Relaxed structures from a DFT study of Ti(N(CH3)2)Cp adsorbed on Si-terminated C54-TiSi2(111)

They can include metastable forms and reference structures, such as a clean host or a free molecule. Learned potentials proposed many of the starting structures, and made any amorphous part.

A slab (C7H11NSi48Ti25), relaxed in rev-vdW-DF2 with the first 30 atoms held:
92
Lattice="11.8869 0 0 -3.2621 11.4608 0 0 0 25" pbc="T T F"
Si 0.07 2.651 6
Si 6.014 2.651 6
Si 2.945 6.471 6
Si 8.889 6.471 6
Si -0.123 10.292 6
Si 5.82 10.292 6
Si 3.042 1.896 6.934
Si 8.986 1.896 6.934
Si -0.026 5.716 6.934
Si 5.917 5.716 6.934
Si 2.849 9.536 6.934
Si 8.792 9.536 6.934
Ti 5.072 0.384 7.256
Ti 11.016 0.384 7.256
Ti 2.004 4.204 7.256
Ti 7.947 4.204 7.256
Ti -1.065 8.024 7.256
Ti 4.879 8.024 7.256
Ti -0.968 3.448 8.19
Ti 4.975 3.448 8.19
Ti 1.907 7.269 8.19
Ti 7.85 7.269 8.19
Ti -1.162 11.089 8.19
Ti 4.782 11.089 8.19
Si 1.062 1.936 8.512
Si 7.005 1.936 8.512
Si 3.937 5.757 8.512
Si 9.88 5.757 8.512
Si 0.868 9.577 8.512
Si 6.812 9.577 8.512
Si 3.993 1.212 9.462
Si 9.942 1.211 9.461
Si 0.916 5.025 9.464
Si 6.869 5.027 9.459
Si 3.793 8.848 9.452
Si -2.139 8.851 9.463
Si 2.917 3.456 9.716
Si -0.153 7.266 9.742
Si 5.795 7.271 9.734
Si 2.729 11.103 9.734
Si 8.675 11.086 9.737
Si 8.873 3.453 9.761
Si -0.057 2.682 10.464
Si 2.817 6.52 10.546
Si 8.761 6.519 10.543
Si -0.248 10.343 10.532
Si 5.895 2.703 10.575
Si 5.69 10.335 10.562
Ti 1.988 1.187 11.137
Ti 7.953 1.187 11.115
Ti 4.864 5.015 11.133
Ti 1.798 8.836 11.138
Ti 7.738 8.829 11.149
Ti -1.097 4.976 11.173
Ti 4.931 0.454 11.905
Ti 10.859 0.465 11.874
Ti 1.877 4.283 11.878
Ti 7.791 4.259 11.883
Ti -1.219 8.094 11.899
Ti 4.738 8.092 11.892
Si 3.645 10.411 12.215
Si 3.829 2.752 12.265
Si 0.729 6.572 12.268
Si 6.679 6.569 12.276
Si -2.357 10.397 12.276
Si 9.557 2.599 12.79
Si 0.116 2.679 12.755
Si 9.014 6.439 12.901
Si 3.07 6.464 12.914
Si -0.015 10.25 12.883
Si 6.137 2.588 12.974
Si 5.917 10.292 12.982
Ti 7.695 0.858 14.11
N 9.315 2.315 14.656
H 2.994 9.647 14.833
H 4.715 0.394 14.892
H 10.78 0.783 14.893
H 8.058 4.015 14.897
C 5.706 0.297 15.33
C 3.259 10.597 15.291
C 10.468 1.723 15.366
H -0.557 2.418 15.362
C 8.925 3.546 15.378
H 9.761 4.27 15.379
C 4.462 10.877 15.999
C 6.396 1.3 16.059
H 5.277 10.18 16.176
H 6.032 2.303 16.27
H 10.211 1.523 16.418
H 8.666 3.315 16.425
C 7.63 0.747 16.483
H 8.371 1.252 17.094

A slab (C7H11NSi48Ti25), relaxed in rev-vdW-DF2 with the first 30 atoms held:
92
Lattice="11.8869 0 0 -3.2621 11.4608 0 0 0 25" pbc="T T F"
Si 0.07 2.651 6
Si 6.014 2.651 6
Si 2.945 6.471 6
Si 8.889 6.471 6
Si -0.123 10.292 6
Si 5.82 10.292 6
Si 3.042 1.896 6.934
Si 8.986 1.896 6.934
Si -0.026 5.716 6.934
Si 5.917 5.716 6.934
Si 2.849 9.536 6.934
Si 8.792 9.536 6.934
Ti 5.072 0.384 7.256
Ti 11.016 0.384 7.256
Ti 2.004 4.204 7.256
Ti 7.947 4.204 7.256
Ti -1.065 8.024 7.256
Ti 4.879 8.024 7.256
Ti -0.968 3.448 8.19
Ti 4.975 3.448 8.19
Ti 1.907 7.269 8.19
Ti 7.85 7.269 8.19
Ti -1.162 11.089 8.19
Ti 4.782 11.089 8.19
Si 1.062 1.936 8.512
Si 7.005 1.936 8.512
Si 3.937 5.757 8.512
Si 9.88 5.757 8.512
Si 0.868 9.577 8.512
Si 6.812 9.577 8.512
Si 3.798 8.847 9.439
Si 4.006 1.207 9.464
Si 9.941 1.203 9.46
Si 0.922 5.02 9.464
Si 6.874 5.031 9.46
Si -2.136 8.856 9.473
Si 2.925 3.449 9.739
Si 8.864 3.453 9.734
Si -0.132 7.267 9.744
Si 5.786 7.273 9.696
Si 2.737 11.096 9.715
Si 8.657 11.082 9.769
Si 5.9 2.718 10.547
Si 2.812 6.511 10.539
Si -0.253 10.322 10.483
Si -0.051 2.688 10.558
Si 8.783 6.53 10.557
Si 5.679 10.36 10.581
Ti 7.925 1.202 11.078
Ti 4.864 5.01 11.13
Ti 1.815 8.836 11.13
Ti 7.724 8.814 11.111
Ti 2.009 1.163 11.168
Ti -1.08 5.006 11.168
Ti 4.707 8.059 11.837
Ti 5.03 0.46 11.881
Ti 1.868 4.243 11.906
Ti 7.824 4.287 11.91
Ti -1.169 8.107 11.895
Ti 10.829 0.379 11.96
Si 3.845 2.739 12.25
Si 6.711 6.597 12.183
Si 9.757 2.725 12.262
Si 0.751 6.549 12.252
Si 3.813 10.405 12.273
Si -2.326 10.394 12.474
Si 0.085 10.299 12.78
Si 0.201 2.57 12.917
Si 6.195 2.626 12.915
Si 3.081 6.407 12.9
Si 8.974 6.524 12.975
Si 6.16 9.927 13.042
Ti 8.529 8.826 14.232
H 5.824 7.383 14.738
H -0.467 7.892 14.784
N 6.438 9.423 14.817
H 4.533 8.531 15.18
C -1.315 8.299 15.334
C 5.608 8.301 15.302
H -0.956 10.512 15.267
H 6.8 11.447 15.367
C -1.569 9.672 15.585
C 6.198 10.59 15.698
H 5.132 10.879 15.658
H 9.476 6.452 15.985
C 9.545 7.537 15.962
H 5.803 8.114 16.37
C -2.752 9.764 16.35
C 8.661 8.445 16.59
H 6.447 10.342 16.742
H 8.684 10.688 16.697
H 7.776 8.175 17.16

A slab (C7H11NSi48Ti25), relaxed in rev-vdW-DF2 with the first 30 atoms held:
92
Lattice="11.8869 0 0 -3.2621 11.4608 0 0 0 25" pbc="T T F"
Si 0.07 2.651 6
Si 6.014 2.651 6
Si 2.945 6.471 6
Si 8.889 6.471 6
Si -0.123 10.292 6
Si 5.82 10.292 6
Si 3.042 1.896 6.934
Si 8.986 1.896 6.934
Si -0.026 5.716 6.934
Si 5.917 5.716 6.934
Si 2.849 9.536 6.934
Si 8.792 9.536 6.934
Ti 5.072 0.384 7.256
Ti 11.016 0.384 7.256
Ti 2.004 4.204 7.256
Ti 7.947 4.204 7.256
Ti -1.065 8.024 7.256
Ti 4.879 8.024 7.256
Ti -0.968 3.448 8.19
Ti 4.975 3.448 8.19
Ti 1.907 7.269 8.19
Ti 7.85 7.269 8.19
Ti -1.162 11.089 8.19
Ti 4.782 11.089 8.19
Si 1.062 1.936 8.512
Si 7.005 1.936 8.512
Si 3.937 5.757 8.512
Si 9.88 5.757 8.512
Si 0.868 9.577 8.512
Si 6.812 9.577 8.512
Si 3.985 1.205 9.464
Si 9.938 1.206 9.459
Si 0.929 5.03 9.463
Si 6.861 5.028 9.452
Si -2.138 8.851 9.461
Si 3.8 8.852 9.462
Si 2.916 3.446 9.742
Si 8.863 3.45 9.734
Si -0.143 7.265 9.737
Si 5.797 7.283 9.734
Si 2.724 11.097 9.716
Si 8.679 11.092 9.76
Si -0.058 2.698 10.543
Si 5.885 2.699 10.546
Si 2.82 6.522 10.532
Si -0.25 10.322 10.464
Si 8.759 6.514 10.562
Si 5.702 10.343 10.575
Ti 7.933 1.194 11.133
Ti -1.081 5.008 11.149
Ti 4.866 5.015 11.138
Ti 1.794 8.827 11.137
Ti 7.759 8.826 11.114
Ti 1.971 1.155 11.173
Ti 10.86 0.438 11.883
Ti 4.945 0.461 11.878
Ti 1.85 4.273 11.898
Ti 7.806 4.271 11.892
Ti -1.221 8.104 11.874
Ti 4.737 8.093 11.905
Si 6.713 6.589 12.213
Si 9.748 2.748 12.277
Si 3.798 2.751 12.267
Si 0.712 6.576 12.277
Si 3.635 10.392 12.266
Si -2.526 10.236 12.791
Si -0.079 10.319 12.755
Si 0.196 2.618 12.901
Si 6.139 2.641 12.915
Si 3.054 6.428 12.882
Si 8.984 6.471 12.982
Si 5.943 10.229 12.974
Ti 7.495 8.495 14.111
N -2.766 9.947 14.657
H 6.046 5.828 14.828
H 11.132 0.19 14.906
H 4.515 8.043 14.89
H -1.307 8.408 14.883
C 6.315 6.776 15.289
C 5.505 7.941 15.329
H 0.95 0.437 15.386
C -1.614 9.347 15.362
H -0.749 10.039 15.361
C -3.15 11.177 15.384
C 7.518 7.05 15.997
C 6.2 8.94 16.06
H 8.329 6.348 16.174
H 5.84 9.943 16.272
H -1.87 9.142 16.413
H 8.479 10.943 16.43
C 7.431 8.379 16.483
H 8.174 8.88 17.095

A slab (C7H11NSi48Ti25), relaxed in rev-vdW-DF2 with the first 30 atoms held:
92
Lattice="11.8869 0 0 -3.2621 11.4608 0 0 0 25" pbc="T T F"
Si 0.07 2.651 6
Si 6.014 2.651 6
Si 2.945 6.471 6
Si 8.889 6.471 6
Si -0.123 10.292 6
Si 5.82 10.292 6
Si 3.042 1.896 6.934
Si 8.986 1.896 6.934
Si -0.026 5.716 6.934
Si 5.917 5.716 6.934
Si 2.849 9.536 6.934
Si 8.792 9.536 6.934
Ti 5.072 0.384 7.256
Ti 11.016 0.384 7.256
Ti 2.004 4.204 7.256
Ti 7.947 4.204 7.256
Ti -1.065 8.024 7.256
Ti 4.879 8.024 7.256
Ti -0.968 3.448 8.19
Ti 4.975 3.448 8.19
Ti 1.907 7.269 8.19
Ti 7.85 7.269 8.19
Ti -1.162 11.089 8.19
Ti 4.782 11.089 8.19
Si 1.062 1.936 8.512
Si 7.005 1.936 8.512
Si 3.937 5.757 8.512
Si 9.88 5.757 8.512
Si 0.868 9.577 8.512
Si 6.812 9.577 8.512
Si 6.854 5.043 9.422
Si 3.987 1.199 9.459
Si 9.939 1.2 9.469
Si 0.926 5.027 9.466
Si -2.149 8.848 9.465
Si 3.796 8.859 9.458
Si 2.924 3.446 9.727
Si 8.887 3.432 9.717
Si 5.789 7.284 9.711
Si 2.727 11.104 9.749
Si 8.675 11.097 9.747
Si -0.159 7.269 9.754
Si -0.055 2.67 10.469
Si 2.822 6.524 10.539
Si -0.25 10.339 10.546
Si 5.699 10.354 10.545
Si 5.884 2.689 10.567
Si 8.765 6.503 10.615
Ti 1.994 1.188 11.148
Ti 4.858 5.005 11.103
Ti 1.799 8.826 11.144
Ti 7.731 8.818 11.125
Ti 7.954 1.211 11.16
Ti -1.081 4.957 11.168
Ti 7.774 4.268 11.744
Ti 4.946 0.466 11.931
Ti 10.852 0.488 11.907
Ti 1.888 4.291 11.885
Ti -1.245 8.062 11.931
Ti 4.757 8.088 11.884
Si 6.715 6.528 12.222
Si 3.843 2.773 12.262
Si 0.722 6.565 12.279
Si -2.354 10.395 12.264
Si 3.628 10.392 12.268
Si 0.112 2.702 12.768
Si 9.551 2.749 12.798
Si 3.07 6.466 12.893
Si 5.973 10.235 12.9
Si -0.009 10.26 12.904
Si 6.198 2.644 12.952
Si 9.099 6.32 13.059
Ti 7.781 4.409 14.365
N 9.305 2.915 14.708
H 8.038 1.209 14.787
H 4.787 4.951 14.853
H -1.112 4.427 15.004
H 6.373 7.119 15.001
H 9.711 0.922 15.336
C 8.879 1.65 15.34
H -0.58 2.775 15.433
C 5.72 5.023 15.411
C 10.451 3.475 15.45
C 6.562 6.16 15.478
C 6.32 3.984 16.173
H 5.913 2.986 16.32
C 7.695 5.832 16.273
H 8.569 1.827 16.383
H 10.177 3.649 16.503
H 8.514 6.503 16.52
C 7.537 4.488 16.708
H 8.218 3.943 17.356

A slab (C7H11NSi48Ti25), relaxed in rev-vdW-DF2 with the first 30 atoms held:
92
Lattice="11.8869 0 0 -3.2621 11.4608 0 0 0 25" pbc="T T F"
Si 0.07 2.651 6
Si 6.014 2.651 6
Si 2.945 6.471 6
Si 8.889 6.471 6
Si -0.123 10.292 6
Si 5.82 10.292 6
Si 3.042 1.896 6.934
Si 8.986 1.896 6.934
Si -0.026 5.716 6.934
Si 5.917 5.716 6.934
Si 2.849 9.536 6.934
Si 8.792 9.536 6.934
Ti 5.072 0.384 7.256
Ti 11.016 0.384 7.256
Ti 2.004 4.204 7.256
Ti 7.947 4.204 7.256
Ti -1.065 8.024 7.256
Ti 4.879 8.024 7.256
Ti -0.968 3.448 8.19
Ti 4.975 3.448 8.19
Ti 1.907 7.269 8.19
Ti 7.85 7.269 8.19
Ti -1.162 11.089 8.19
Ti 4.782 11.089 8.19
Si 1.062 1.936 8.512
Si 7.005 1.936 8.512
Si 3.937 5.757 8.512
Si 9.88 5.757 8.512
Si 0.868 9.577 8.512
Si 6.812 9.577 8.512
Si 3.962 1.229 9.448
Si 9.948 1.218 9.442
Si 0.92 5.033 9.453
Si 6.873 5.033 9.46
Si -2.144 8.853 9.46
Si 3.781 8.852 9.451
Si 8.86 3.447 9.715
Si 2.919 3.475 9.732
Si -0.158 7.26 9.73
Si 5.794 7.273 9.736
Si 2.686 11.127 9.748
Si 8.68 11.1 9.747
Si -0.032 2.701 10.53
Si 5.889 2.693 10.536
Si 8.763 6.528 10.548
Si -0.263 10.339 10.49
Si 2.816 6.505 10.557
Si 5.729 10.34 10.555
Ti 7.929 1.169 11.072
Ti -1.083 4.997 11.123
Ti 1.781 8.818 11.116
Ti 1.987 1.173 11.154
Ti 4.88 5.004 11.163
Ti 7.744 8.833 11.16
Ti 10.846 0.457 11.878
Ti 1.841 4.271 11.891
Ti 7.842 4.305 11.869
Ti -1.219 8.097 11.89
Ti 4.748 8.064 11.898
Si 3.674 10.351 12.059
Ti 5.036 0.467 12.168
Si 3.804 2.763 12.242
Si 9.702 2.716 12.251
Si 0.73 6.573 12.265
Si 6.702 6.581 12.282
Si -2.383 10.398 12.316
Si -0.062 10.273 12.809
Si 0.154 2.634 12.887
Si 6.108 2.82 12.905
Si 3.067 6.45 12.923
Si 9.044 6.433 12.912
Si 5.874 10.335 12.987
Ti 7.546 0.966 14.042
N 5.559 0.181 14.404
H 3 9.611 14.446
H 10.524 0.91 15.042
H 4.568 2.002 14.952
H 9.377 3.346 14.965
H 1.323 9.828 14.985
C 2.332 10.288 14.996
H 3.561 0.536 15.063
C 4.581 0.937 15.217
C 9.538 1.163 15.421
C 8.932 2.442 15.371
C 7.644 2.347 15.97
C 8.635 0.269 16.057
H 6.944 3.166 16.111
H 2.659 10.322 16.051
H 4.802 0.851 16.297
H 5.55 10.676 16.26
C 7.481 1.009 16.412
H 6.626 0.621 16.954
